Relaxed crystal structures

Ni2BeP (Fm-3m), relaxed in r2SCAN:
{"group": "Fm-3m", "cell": {"a": 5.363}, "sites": [["P", "4a", 0, 0, 0], ["Be", "4b", 0.5, 0.5, 0.5], ["Ni", "8c", 0.25, 0.25, 0.25]]}

TaNi2P (Pnma), relaxed in r2SCAN:
{"group": "Pnma", "cell": {"a": 6.577, "b": 6.391, "c": 4.666}, "sites": [["Ta", "4c", 0.0413, 0.25, 0.1121], ["Ni", "8d", 0.1823, 0.0564, 0.6032], ["P", "4c", 0.3904, 0.25, 0.8813]]}

TcNiP (Pnma), relaxed in r2SCAN:
{"group": "Pnma", "cell": {"a": 5.574, "b": 3.708, "c": 6.834}, "sites": [["Tc", "4c", 0.0195, 0.25, 0.671], ["Ni", "4c", 0.1377, 0.25, 0.0682], ["P", "4c", 0.749, 0.25, 0.1189]]}

Ta2NiP (Amm2), relaxed in r2SCAN:
{"group": "Amm2", "cell": {"a": 3.501, "b": 3.451, "c": 9.434}, "sites": [["Ta", "2a", 0, 0, 0.143], ["Ta", "2b", 0.5, 0, 0.8315], ["Ni", "2a", 0, 0, 0.4183], ["P", "2b", 0.5, 0, 0.555]]}
